Relaxed structures from a DFT study of an adlayer of SiH3 on Co/Si-terminated CoSi2(110)

They can include metastable forms and reference structures, such as a clean host or a free molecule. Learned potentials proposed many of the starting structures, and made any amorphous part.

A slab (Co30H27Si69), relaxed in rev-vdW-DF2 with the first 54 atoms held:
126
Lattice="11.3475 0 0 -3.7825 10.6985 0 0 0 25" pbc="T T F"
Co 0 0 6
Si 6.935 0.446 6
Si 9.456 1.337 6
Co 5.043 1.783 6
Si 0.63 2.229 6
Si 3.152 3.12 6
Co -1.261 3.566 6
Si 5.674 4.012 6
Si 8.195 4.904 6
Co 3.783 5.349 6
Si -0.63 5.795 6
Si 1.891 6.687 6
Co -2.522 7.132 6
Si 4.413 7.578 6
Si 6.935 8.47 6
Co 2.522 8.915 6
Si -1.891 9.361 6
Si 0.63 10.253 6
Si 1.261 0.446 7.891
Co 8.195 0.892 7.891
Si 3.783 1.337 7.891
Si 6.304 2.229 7.891
Co 1.891 2.675 7.891
Si 8.826 3.12 7.891
Si 0 4.012 7.891
Co 6.935 4.458 7.891
Si 2.522 4.904 7.891
Si 5.043 5.795 7.891
Co 0.63 6.241 7.891
Si 7.565 6.687 7.891
Si -1.261 7.578 7.891
Co 5.674 8.024 7.891
Si 1.261 8.47 7.891
Si 3.782 9.361 7.891
Co -0.63 9.807 7.891
Si 6.304 10.253 7.891
Co 0 0 9.783
Si 6.935 0.446 9.783
Si 9.456 1.337 9.783
Co 5.043 1.783 9.783
Si 0.63 2.229 9.783
Si 3.152 3.12 9.783
Co -1.261 3.566 9.783
Si 5.674 4.012 9.783
Si 8.195 4.904 9.783
Co 3.783 5.349 9.783
Si -0.63 5.795 9.783
Si 1.891 6.687 9.783
Co -2.522 7.132 9.783
Si 4.413 7.578 9.783
Si 6.935 8.47 9.783
Co 2.522 8.915 9.783
Si -1.891 9.361 9.783
Si 0.63 10.253 9.783
Si 3.788 1.327 11.626
Co 1.899 2.66 11.617
Si 2.527 4.877 11.629
Co 0.649 6.242 11.642
Si -1.252 7.593 11.623
Co -0.626 9.797 11.619
Si 1.242 0.468 11.657
Co 8.168 0.873 11.681
Si 6.257 2.232 11.709
Si 8.84 3.088 11.705
Si -0.005 4.025 11.652
Si 5 5.788 11.746
Si 7.569 6.691 11.689
Si 1.283 8.47 11.671
Si 3.73 9.343 11.732
Si 6.321 10.287 11.726
Co 6.928 4.459 11.763
Co 5.657 8.04 11.778
Si 8.356 4.948 13.44
Si 6.833 0.437 13.469
Si 0.741 2.288 13.512
Si 3.131 3.086 13.498
Si -0.545 5.806 13.516
Si 1.871 6.636 13.505
Co -2.399 7.153 13.55
Si 7.09 8.526 13.46
Si -1.822 9.436 13.483
Si 0.553 10.256 13.495
Co 0.1 0.039 13.636
Si 9.451 1.306 13.551
Co 4.936 1.696 13.589
Co -1.166 3.507 13.574
Si 5.568 3.971 13.59
Co 3.647 5.266 13.605
Si 4.303 7.518 13.563
Co 2.363 8.886 13.741
H 7.893 4.878 14.939
H 6.635 8.414 14.976
H 9.992 3.179 15.123
H 8.683 6.864 15.094
H 2.939 9.146 15.193
H 7.565 10.467 15.221
Si -1.565 8.114 15.379
Si 1.085 1.027 15.455
H 7.796 2.699 15.457
Si -0.449 4.544 15.479
Si 6.746 3.742 15.636
Si 8.551 0.585 15.732
H 6.277 6.26 15.709
Si 5.37 7.442 15.669
Si 1.421 8.436 15.658
Si 4.634 1.762 15.786
Si 3.611 5.228 15.829
H 5.193 9.861 15.764
H -0.241 7.531 15.891
H 2.373 0.47 15.962
H 0.765 4.114 16.212
H 7.207 0.598 16.398
H 3.519 2.55 16.423
H -1.416 5.17 16.448
H 4.013 6.707 16.377
H 5.796 2.639 16.495
H 1.807 7.294 16.545
H 0.383 1.684 16.6
H -2.22 8.689 16.598
H 0.859 9.448 16.595
H 4.84 0.633 16.745
H 9.452 1.358 16.651
H 4.673 4.571 16.655
H 2.422 5.13 16.735
H 6.992 4.503 16.908
H 5.556 8.2 16.953

A slab (Co30H27Si69), relaxed in rev-vdW-DF2 with the first 54 atoms held:
126
Lattice="11.3475 0 0 -3.7825 10.6985 0 0 0 25" pbc="T T F"
Co 0 0 6
Si 6.935 0.446 6
Si 9.456 1.337 6
Co 5.043 1.783 6
Si 0.63 2.229 6
Si 3.152 3.12 6
Co -1.261 3.566 6
Si 5.674 4.012 6
Si 8.195 4.904 6
Co 3.783 5.349 6
Si -0.63 5.795 6
Si 1.891 6.687 6
Co -2.522 7.132 6
Si 4.413 7.578 6
Si 6.935 8.47 6
Co 2.522 8.915 6
Si -1.891 9.361 6
Si 0.63 10.253 6
Si 1.261 0.446 7.891
Co 8.195 0.892 7.891
Si 3.783 1.337 7.891
Si 6.304 2.229 7.891
Co 1.891 2.675 7.891
Si 8.826 3.12 7.891
Si 0 4.012 7.891
Co 6.935 4.458 7.891
Si 2.522 4.904 7.891
Si 5.043 5.795 7.891
Co 0.63 6.241 7.891
Si 7.565 6.687 7.891
Si -1.261 7.578 7.891
Co 5.674 8.024 7.891
Si 1.261 8.47 7.891
Si 3.782 9.361 7.891
Co -0.63 9.807 7.891
Si 6.304 10.253 7.891
Co 0 0 9.783
Si 6.935 0.446 9.783
Si 9.456 1.337 9.783
Co 5.043 1.783 9.783
Si 0.63 2.229 9.783
Si 3.152 3.12 9.783
Co -1.261 3.566 9.783
Si 5.674 4.012 9.783
Si 8.195 4.904 9.783
Co 3.783 5.349 9.783
Si -0.63 5.795 9.783
Si 1.891 6.687 9.783
Co -2.522 7.132 9.783
Si 4.413 7.578 9.783
Si 6.935 8.47 9.783
Co 2.522 8.915 9.783
Si -1.891 9.361 9.783
Si 0.63 10.253 9.783
Si 3.783 1.317 11.627
Co 1.901 2.664 11.611
Si 2.524 4.883 11.632
Co 0.634 6.234 11.65
Si -1.26 7.593 11.644
Si 1.262 8.461 11.633
Co -0.647 9.794 11.627
Si 1.245 0.468 11.667
Co 8.181 0.891 11.679
Si 6.256 2.226 11.725
Si 8.845 3.098 11.712
Si -0.004 4.025 11.661
Si 4.998 5.795 11.749
Si 7.567 6.685 11.69
Si 3.743 9.354 11.708
Si 6.32 10.29 11.74
Co 6.927 4.455 11.765
Co 5.671 8.039 11.766
Si 8.366 4.944 13.438
Si 6.838 0.392 13.482
Si 0.746 2.292 13.51
Si 3.133 3.084 13.501
Si -0.546 5.829 13.549
Si 1.896 6.692 13.508
Co -2.422 7.15 13.543
Si 7.088 8.54 13.455
Si -1.805 9.414 13.538
Si 0.586 10.219 13.502
Co 0.111 0.053 13.632
Si 9.451 1.318 13.561
Co 4.928 1.685 13.579
Co -1.155 3.512 13.575
Si 5.566 3.968 13.586
Co 3.645 5.267 13.6
Si 4.301 7.55 13.579
Co 2.398 8.89 13.576
H 7.888 4.858 14.924
H 6.615 8.43 14.958
H 10.013 3.167 15.117
H 8.612 6.834 15.082
H 7.547 10.493 15.212
H 7.808 2.697 15.428
Si 1.098 1.023 15.455
Si -0.469 4.555 15.501
Si -1.755 8.108 15.503
Si 6.739 3.712 15.634
Si 8.599 0.583 15.728
H 6.307 6.256 15.682
Si 5.37 7.414 15.679
Si 4.649 1.724 15.784
Si 3.617 5.203 15.828
Si 1.972 8.585 15.819
H 5.221 9.858 15.783
H 2.385 0.461 15.959
H 0.75 4.135 16.231
H 7.238 0.653 16.342
H 1.652 7.183 16.271
H -0.619 7.553 16.274
H 3.544 2.508 16.44
H 4.058 6.648 16.416
H -2.712 8.784 16.443
H 0.812 9.332 16.398
H 5.821 2.6 16.494
H -1.468 5.12 16.467
H 9.489 1.368 16.648
H 0.404 1.69 16.598
H 4.692 4.509 16.606
H 4.872 0.585 16.725
H 2.444 5.086 16.747
H 3.14 8.976 16.684
H 6.996 4.486 16.895
H 5.572 8.178 16.951

A slab (Co30H27Si69), relaxed in rev-vdW-DF2 with the first 54 atoms held:
126
Lattice="11.3475 0 0 -3.7825 10.6985 0 0 0 25" pbc="T T F"
Co 0 0 6
Si 6.935 0.446 6
Si 9.456 1.337 6
Co 5.043 1.783 6
Si 0.63 2.229 6
Si 3.152 3.12 6
Co -1.261 3.566 6
Si 5.674 4.012 6
Si 8.195 4.904 6
Co 3.783 5.349 6
Si -0.63 5.795 6
Si 1.891 6.687 6
Co -2.522 7.132 6
Si 4.413 7.578 6
Si 6.935 8.47 6
Co 2.522 8.915 6
Si -1.891 9.361 6
Si 0.63 10.253 6
Si 1.261 0.446 7.891
Co 8.195 0.892 7.891
Si 3.783 1.337 7.891
Si 6.304 2.229 7.891
Co 1.891 2.675 7.891
Si 8.826 3.12 7.891
Si 0 4.012 7.891
Co 6.935 4.458 7.891
Si 2.522 4.904 7.891
Si 5.043 5.795 7.891
Co 0.63 6.241 7.891
Si 7.565 6.687 7.891
Si -1.261 7.578 7.891
Co 5.674 8.024 7.891
Si 1.261 8.47 7.891
Si 3.782 9.361 7.891
Co -0.63 9.807 7.891
Si 6.304 10.253 7.891
Co 0 0 9.783
Si 6.935 0.446 9.783
Si 9.456 1.337 9.783
Co 5.043 1.783 9.783
Si 0.63 2.229 9.783
Si 3.152 3.12 9.783
Co -1.261 3.566 9.783
Si 5.674 4.012 9.783
Si 8.195 4.904 9.783
Co 3.783 5.349 9.783
Si -0.63 5.795 9.783
Si 1.891 6.687 9.783
Co -2.522 7.132 9.783
Si 4.413 7.578 9.783
Si 6.935 8.47 9.783
Co 2.522 8.915 9.783
Si -1.891 9.361 9.783
Si 0.63 10.253 9.783
Si 1.277 0.444 11.625
Si 3.78 1.31 11.64
Co 1.894 2.682 11.629
Si -0.001 4.024 11.634
Co 0.615 6.248 11.625
Si -1.268 7.584 11.633
Co -0.606 9.799 11.627
Si 6.292 2.224 11.701
Si 2.524 4.893 11.664
Si 5.015 5.819 11.727
Si 7.603 6.687 11.71
Co 5.69 8.031 11.674
Si 1.29 8.436 11.668
Si 3.78 9.338 11.724
Si 6.35 10.27 11.724
Co 8.203 0.888 11.77
Si 8.867 3.136 11.75
Co 6.931 4.457 11.77
Si 6.774 0.402 13.458
Si 0.655 2.202 13.479
Si 3.052 3.086 13.535
Si 5.497 3.97 13.454
Si -0.618 5.795 13.522
Si 1.771 6.628 13.527
Si 7.048 8.491 13.477
Si -1.826 9.35 13.506
Si 0.574 10.176 13.52
Si 9.567 1.375 13.587
Co 4.909 1.772 13.554
Co -1.101 3.591 13.605
Si 8.298 4.953 13.584
Co 3.662 5.387 13.592
Co -2.414 7.185 13.576
Si 4.427 7.593 13.555
Co 2.461 8.874 13.606
Co -3.623 10.696 13.579
H 7.193 0.698 14.936
H 5.911 4.24 14.951
H 5.115 2.088 15.109
H 3.806 5.701 15.158
H 2.644 9.142 15.175
H 4.845 9.694 15.434
Si 4.182 0.746 15.472
Si 2.939 4.327 15.507
Si 1.565 7.901 15.483
Si 8.824 0.457 15.647
H 7.509 2.678 15.642
Si 7.518 4.167 15.673
H 6.163 6.192 15.731
Si 5.593 7.561 15.713
Si 0.368 0.254 15.774
Si -1.069 3.559 15.836
Si -1.989 7.174 15.84
H 0.343 8.487 16.078
H 2.926 1.167 16.156
H 1.711 4.744 16.222
H -0.831 6.325 16.302
H 6.619 8.464 16.322
H 0.727 1.582 16.39
H 9.012 4.369 16.43
H 5.12 0.159 16.484
H 10.255 0.17 16.49
H 3.915 3.723 16.475
H -1.654 8.481 16.482
H 9.892 2.335 16.607
H 2.335 7.196 16.551
H 8.209 6.654 16.659
H 4.434 7.581 16.665
H -2.832 9.969 16.735
H -0.105 4.218 16.769
H 8.139 0.879 16.914
H 6.868 4.606 16.949

A slab (Co30H30Si70), relaxed in rev-vdW-DF2 with the first 54 atoms held:
130
Lattice="11.3475 0 0 -3.7825 10.6985 0 0 0 25" pbc="T T F"
Co 0 0 6
Si 6.935 0.446 6
Si 9.456 1.337 6
Co 5.043 1.783 6
Si 0.63 2.229 6
Si 3.152 3.12 6
Co -1.261 3.566 6
Si 5.674 4.012 6
Si 8.195 4.904 6
Co 3.783 5.349 6
Si -0.63 5.795 6
Si 1.891 6.687 6
Co -2.522 7.132 6
Si 4.413 7.578 6
Si 6.935 8.47 6
Co 2.522 8.915 6
Si -1.891 9.361 6
Si 0.63 10.253 6
Si 1.261 0.446 7.891
Co 8.195 0.892 7.891
Si 3.783 1.337 7.891
Si 6.304 2.229 7.891
Co 1.891 2.675 7.891
Si 8.826 3.12 7.891
Si 0 4.012 7.891
Co 6.935 4.458 7.891
Si 2.522 4.904 7.891
Si 5.043 5.795 7.891
Co 0.63 6.241 7.891
Si 7.565 6.687 7.891
Si -1.261 7.578 7.891
Co 5.674 8.024 7.891
Si 1.261 8.47 7.891
Si 3.782 9.361 7.891
Co -0.63 9.807 7.891
Si 6.304 10.253 7.891
Co 0 0 9.783
Si 6.935 0.446 9.783
Si 9.456 1.337 9.783
Co 5.043 1.783 9.783
Si 0.63 2.229 9.783
Si 3.152 3.12 9.783
Co -1.261 3.566 9.783
Si 5.674 4.012 9.783
Si 8.195 4.904 9.783
Co 3.783 5.349 9.783
Si -0.63 5.795 9.783
Si 1.891 6.687 9.783
Co -2.522 7.132 9.783
Si 4.413 7.578 9.783
Si 6.935 8.47 9.783
Co 2.522 8.915 9.783
Si -1.891 9.361 9.783
Si 0.63 10.253 9.783
Si 1.282 0.451 11.648
Co 1.894 2.687 11.6
Si 2.52 4.891 11.629
Si 1.275 8.453 11.632
Co -0.614 9.784 11.578
Si 3.775 1.342 11.69
Si 6.252 2.226 11.716
Si 8.862 3.124 11.696
Si 0.006 4.009 11.655
Si 5.033 5.786 11.652
Co 0.605 6.258 11.694
Si 7.6 6.695 11.712
Si -1.297 7.599 11.694
Co 5.712 8.039 11.733
Si 3.774 9.366 11.672
Si 6.342 10.265 11.669
Co 8.176 0.905 11.809
Co 6.937 4.437 11.775
Si 9.677 1.362 13.441
Si 4.328 7.504 13.401
Si 0.584 10.183 13.414
Si 6.762 0.437 13.522
Si 0.718 2.223 13.533
Si 5.486 3.945 13.504
Si 8.319 4.991 13.468
Si -0.656 5.829 13.481
Si 1.912 6.624 13.483
Si 7.093 8.556 13.466
Si -1.808 9.454 13.531
Co 0.099 0.026 13.583
Si 3.057 3.162 13.562
Co 3.723 5.372 13.551
Co 2.476 8.865 13.635
Co -1.126 3.659 13.667
Co 4.851 1.693 13.754
Co -2.41 7.225 13.82
H 7.408 2.653 14.669
H 7.445 4.818 14.734
H 9.066 1.282 14.969
H 5.938 4.175 15.005
H 1.026 6.542 14.998
H 7.456 0.46 15.054
Si 8.793 2.908 15.152
H -0.107 8.42 15.229
H 5.238 9.434 15.289
Si 3.752 9.502 15.339
Si 1.364 8.165 15.378
Si 3.876 0.628 15.552
H 1.442 4.412 15.577
Si 7.83 6.434 15.64
Si 0.053 3.883 15.684
Si 5.205 2.645 15.776
Si 3.863 5.894 15.799
H 6.389 6.707 15.829
H 2.457 0.819 15.926
Si -1.606 7.856 15.891
Si 7.358 10.53 15.88
H 3.879 7.425 16.083
H 4.162 3.573 16.297
H 0.749 10.156 16.271
H 0.204 2.585 16.432
H 7.139 9.127 16.38
H 9.942 0.519 16.472
H 8.341 5.341 16.53
H -1.649 9.225 16.483
H 8.816 2.908 16.644
H 5.071 5.534 16.603
H 0.908 0.349 16.739
H 6.397 2.504 16.66
H -0.651 4.775 16.665
H 2.701 5.491 16.663
H 4.418 1.523 16.815
H -0.853 6.92 16.776
H 8.316 7.532 16.776
H 1.625 7.949 16.827
H 3.319 9.729 16.755

A slab (Co30H30Si70), relaxed in rev-vdW-DF2 with the first 54 atoms held:
130
Lattice="11.3475 0 0 -3.7825 10.6985 0 0 0 25" pbc="T T F"
Co 0 0 6
Si 6.935 0.446 6
Si 9.456 1.337 6
Co 5.043 1.783 6
Si 0.63 2.229 6
Si 3.152 3.12 6
Co -1.261 3.566 6
Si 5.674 4.012 6
Si 8.195 4.904 6
Co 3.783 5.349 6
Si -0.63 5.795 6
Si 1.891 6.687 6
Co -2.522 7.132 6
Si 4.413 7.578 6
Si 6.935 8.47 6
Co 2.522 8.915 6
Si -1.891 9.361 6
Si 0.63 10.253 6
Si 1.261 0.446 7.891
Co 8.195 0.892 7.891
Si 3.783 1.337 7.891
Si 6.304 2.229 7.891
Co 1.891 2.675 7.891
Si 8.826 3.12 7.891
Si 0 4.012 7.891
Co 6.935 4.458 7.891
Si 2.522 4.904 7.891
Si 5.043 5.795 7.891
Co 0.63 6.241 7.891
Si 7.565 6.687 7.891
Si -1.261 7.578 7.891
Co 5.674 8.024 7.891
Si 1.261 8.47 7.891
Si 3.782 9.361 7.891
Co -0.63 9.807 7.891
Si 6.304 10.253 7.891
Co 0 0 9.783
Si 6.935 0.446 9.783
Si 9.456 1.337 9.783
Co 5.043 1.783 9.783
Si 0.63 2.229 9.783
Si 3.152 3.12 9.783
Co -1.261 3.566 9.783
Si 5.674 4.012 9.783
Si 8.195 4.904 9.783
Co 3.783 5.349 9.783
Si -0.63 5.795 9.783
Si 1.891 6.687 9.783
Co -2.522 7.132 9.783
Si 4.413 7.578 9.783
Si 6.935 8.47 9.783
Co 2.522 8.915 9.783
Si -1.891 9.361 9.783
Si 0.63 10.253 9.783
Si 1.26 0.452 11.631
Si 3.782 1.314 11.623
Si 6.284 2.224 11.625
Si 2.523 4.899 11.642
Si 5.043 5.802 11.63
Si 7.564 6.663 11.624
Si -1.281 7.574 11.625
Si 6.306 10.247 11.642
Co 8.197 0.932 11.748
Co 1.896 2.669 11.669
Si 8.859 3.129 11.657
Si -0.008 4.006 11.707
Co 0.632 6.281 11.748
Co 5.678 8.019 11.669
Si 1.293 8.479 11.658
Si 3.774 9.355 11.708
Co 6.975 4.433 11.783
Co -0.591 9.782 11.783
Si 6.856 0.437 13.437
Si 5.514 3.991 13.387
Si -0.709 5.783 13.436
Si -2.052 9.339 13.388
Co 11.322 0.029 13.542
Si 9.528 1.396 13.479
Si 0.64 2.223 13.475
Si 3.135 3.099 13.494
Si 8.323 4.83 13.541
Co 3.759 5.378 13.54
Si 1.964 6.746 13.48
Si 4.423 7.572 13.476
Si 6.917 8.447 13.496
Si 0.757 10.181 13.54
Co 5.007 1.741 13.572
Co 8.789 7.089 13.572
Co -1.097 3.614 13.916
Co 2.685 8.965 13.915
H 7.704 2.738 14.943
H 0.141 8.089 14.934
H 9.033 1.097 15.046
H 5.984 4.119 15.004
H 1.471 6.447 15.035
H -1.579 9.466 15.001
H 0.184 0.358 15.056
H 2.175 0.905 15.123
H 7.727 4.851 15.109
H 3.967 5.707 15.055
H 5.958 6.255 15.127
H 0.162 10.202 15.107
Si 3.637 1.175 15.234
Si 6.262 2.497 15.213
Si 7.422 6.521 15.237
Si -1.298 7.842 15.21
Si 3.095 4.306 15.466
Si 6.883 9.652 15.469
Si 9.825 2.4 15.771
Si 2.263 7.759 15.774
Si -0.766 4.771 15.924
Si 3.016 10.122 15.919
H 7.82 0.445 16.309
H 1.891 4.66 16.255
H 0.237 5.82 16.286
H 5.682 10.001 16.265
H -0.462 1.571 16.418
H 4.141 3.864 16.441
H 3.317 6.919 16.417
H 7.934 9.209 16.438
H 9.301 5.323 16.462
H 1.741 10.686 16.456
H 3.893 1.393 16.69
H 6.061 2.497 16.693
H 7.679 6.743 16.692
H -1.499 7.85 16.69
H 8.774 2.696 16.792
H 1.2 8.036 16.788
H -0.403 3.76 17.027
H 3.348 9.093 17.023

A slab (Co30H30Si70), relaxed in rev-vdW-DF2 with the first 54 atoms held:
130
Lattice="11.3475 0 0 -3.7825 10.6985 0 0 0 25" pbc="T T F"
Co 0 0 6
Si 6.935 0.446 6
Si 9.456 1.337 6
Co 5.043 1.783 6
Si 0.63 2.229 6
Si 3.152 3.12 6
Co -1.261 3.566 6
Si 5.674 4.012 6
Si 8.195 4.904 6
Co 3.783 5.349 6
Si -0.63 5.795 6
Si 1.891 6.687 6
Co -2.522 7.132 6
Si 4.413 7.578 6
Si 6.935 8.47 6
Co 2.522 8.915 6
Si -1.891 9.361 6
Si 0.63 10.253 6
Si 1.261 0.446 7.891
Co 8.195 0.892 7.891
Si 3.783 1.337 7.891
Si 6.304 2.229 7.891
Co 1.891 2.675 7.891
Si 8.826 3.12 7.891
Si 0 4.012 7.891
Co 6.935 4.458 7.891
Si 2.522 4.904 7.891
Si 5.043 5.795 7.891
Co 0.63 6.241 7.891
Si 7.565 6.687 7.891
Si -1.261 7.578 7.891
Co 5.674 8.024 7.891
Si 1.261 8.47 7.891
Si 3.782 9.361 7.891
Co -0.63 9.807 7.891
Si 6.304 10.253 7.891
Co 0 0 9.783
Si 6.935 0.446 9.783
Si 9.456 1.337 9.783
Co 5.043 1.783 9.783
Si 0.63 2.229 9.783
Si 3.152 3.12 9.783
Co -1.261 3.566 9.783
Si 5.674 4.012 9.783
Si 8.195 4.904 9.783
Co 3.783 5.349 9.783
Si -0.63 5.795 9.783
Si 1.891 6.687 9.783
Co -2.522 7.132 9.783
Si 4.413 7.578 9.783
Si 6.935 8.47 9.783
Co 2.522 8.915 9.783
Si -1.891 9.361 9.783
Si 0.63 10.253 9.783
Co 8.193 0.876 11.626
Si 6.326 2.184 11.641
Si 8.819 3.108 11.618
Si -0.025 4.043 11.646
Co 6.932 4.418 11.575
Si 5.053 5.781 11.632
Si 7.549 6.649 11.598
Si -1.227 7.581 11.64
Co 5.667 8.018 11.58
Si 3.783 9.359 11.635
Si 6.295 10.252 11.642
Si 1.24 0.457 11.675
Si 3.856 1.361 11.79
Co 1.904 2.687 11.803
Si 2.601 4.928 11.821
Co 0.695 6.259 11.808
Si 1.315 8.493 11.769
Co -0.597 9.846 11.899
Si 0.392 2.244 13.409
Si 5.757 4.068 13.406
Si 4.44 7.615 13.381
Si 6.928 8.387 13.422
Si 7.045 0.433 13.541
Si 9.362 1.37 13.529
Co 9.955 3.564 13.541
Si 8.131 4.918 13.492
Si -0.761 5.704 13.457
Co 8.783 7.088 13.457
Si -2.088 9.314 13.481
Si 3.282 3.147 13.606
Co 5.236 1.9 13.662
Co 3.993 5.468 13.695
Co 2.674 8.954 13.674
Co 7.376 10.641 13.671
Si 1.962 6.67 13.776
Si 0.712 10.342 13.781
H 1.51 8.963 14.65
H 2.584 0.881 14.974
H 0.828 2.374 15.025
H -1.74 9.335 15.121
Si 1.119 0.753 15.219
H 5.117 2.269 15.197
Si 5.671 5.491 15.304
H 3.976 5.744 15.255
Si -1.596 7.637 15.321
Si 6.782 1.934 15.355
H -0.141 7.969 15.379
H 5.281 9.03 15.514
H 7.426 3.243 15.57
H 1.516 4.454 15.63
Si 6.509 10.031 15.645
H 6.35 6.764 15.655
Si 3.677 8.921 15.657
Si 9.849 3.63 15.849
Si 2.635 3.488 15.856
Si 1.445 6.552 16.207
Si 0.317 10.595 16.218
H 9.03 4.766 16.42
H 3.893 7.633 16.403
H 9.279 2.403 16.507
H -0.173 3.729 16.54
H 5.699 4.624 16.523
H 7.279 9.029 16.466
H 9.725 0.302 16.63
H 3.788 4.016 16.624
H 0.134 5.958 16.629
H 0.873 0.636 16.694
H 6.686 1.247 16.674
H 3.974 1.307 16.685
H -2.085 7.56 16.734
H 1.427 7.971 16.705
H 3.565 9.958 16.718
H 2.058 2.471 16.79
H 1.568 10.088 16.843
H -0.784 9.845 16.904
H 2.517 5.934 17.046

A slab (Co30H30Si70), relaxed in rev-vdW-DF2 with the first 54 atoms held:
130
Lattice="11.3475 0 0 -3.7825 10.6985 0 0 0 25" pbc="T T F"
Co 0 0 6
Si 6.935 0.446 6
Si 9.456 1.337 6
Co 5.043 1.783 6
Si 0.63 2.229 6
Si 3.152 3.12 6
Co -1.261 3.566 6
Si 5.674 4.012 6
Si 8.195 4.904 6
Co 3.783 5.349 6
Si -0.63 5.795 6
Si 1.891 6.687 6
Co -2.522 7.132 6
Si 4.413 7.578 6
Si 6.935 8.47 6
Co 2.522 8.915 6
Si -1.891 9.361 6
Si 0.63 10.253 6
Si 1.261 0.446 7.891
Co 8.195 0.892 7.891
Si 3.783 1.337 7.891
Si 6.304 2.229 7.891
Co 1.891 2.675 7.891
Si 8.826 3.12 7.891
Si 0 4.012 7.891
Co 6.935 4.458 7.891
Si 2.522 4.904 7.891
Si 5.043 5.795 7.891
Co 0.63 6.241 7.891
Si 7.565 6.687 7.891
Si -1.261 7.578 7.891
Co 5.674 8.024 7.891
Si 1.261 8.47 7.891
Si 3.782 9.361 7.891
Co -0.63 9.807 7.891
Si 6.304 10.253 7.891
Co 0 0 9.783
Si 6.935 0.446 9.783
Si 9.456 1.337 9.783
Co 5.043 1.783 9.783
Si 0.63 2.229 9.783
Si 3.152 3.12 9.783
Co -1.261 3.566 9.783
Si 5.674 4.012 9.783
Si 8.195 4.904 9.783
Co 3.783 5.349 9.783
Si -0.63 5.795 9.783
Si 1.891 6.687 9.783
Co -2.522 7.132 9.783
Si 4.413 7.578 9.783
Si 6.935 8.47 9.783
Co 2.522 8.915 9.783
Si -1.891 9.361 9.783
Si 0.63 10.253 9.783
Co 8.192 0.881 11.628
Si 6.319 2.216 11.643
Si 8.817 3.133 11.623
Co 6.942 4.459 11.604
Si 5.056 5.77 11.631
Si 7.609 6.671 11.65
Co 5.701 8.008 11.628
Si 3.792 9.361 11.637
Si 1.229 0.435 11.7
Si -0.032 4.032 11.66
Co 0.654 6.251 11.692
Si -1.259 7.584 11.655
Si 6.31 10.257 11.655
Si 3.831 1.362 11.756
Co 1.882 2.667 11.812
Si 2.568 4.897 11.757
Si 1.299 8.492 11.786
Co -0.607 9.84 11.822
Si 9.39 1.396 13.447
Si -0.758 5.737 13.436
Si 4.415 7.595 13.351
Si 7.001 0.452 13.521
Si 0.442 2.243 13.474
Si 5.757 4.076 13.465
Si 8.16 4.929 13.523
Si 6.957 8.428 13.455
Si -2.026 9.307 13.491
Co 5.147 1.913 13.6
Si 3.209 3.183 13.635
Co 9.976 3.561 13.575
Co 3.9 5.458 13.628
Si 1.934 6.664 13.561
Co 8.805 7.14 13.577
Co 2.706 8.946 13.703
Si 0.733 10.31 13.712
Co 7.36 10.637 13.758
H 2.662 0.95 14.843
H 1.001 2.326 15.002
H 4.924 2.127 15.146
H 2.027 8.869 15.055
Si 1.247 0.628 15.233
H 3.809 5.741 15.187
Si 5.51 5.571 15.275
H 6.141 6.919 15.282
Si 6.561 1.791 15.393
H 0.002 8.026 15.366
Si 0.811 6.804 15.637
H 5.36 9.05 15.638
Si 3.744 8.825 15.69
Si 6.167 10.499 15.677
Si 10.159 3.315 15.841
H 7.298 2.993 15.851
Si 8.537 7.148 15.876
H 8.688 0.549 15.973
Si 2.783 3.528 15.988
H -0.115 5.747 16.125
Si 0.135 10.2 16.074
H 10.4 1.837 16.199
H 2.021 4.777 16.274
H 3.941 7.483 16.334
H -1.233 9.605 16.305
H 8.003 5.858 16.442
H 7.565 8.181 16.384
H 4.157 3.658 16.549
H 0.003 3.891 16.533
H 6.302 0.92 16.578
H 1.106 0.645 16.709
H 3.862 0.863 16.692
H 9.011 3.674 16.735
H 5.578 5.047 16.666
H 1.784 7.096 16.738
H -1.591 7.411 16.709
H 3.423 9.735 16.82
H 2.163 2.479 16.852
H 1.092 9.428 16.927
H 6.742 10.193 17.024
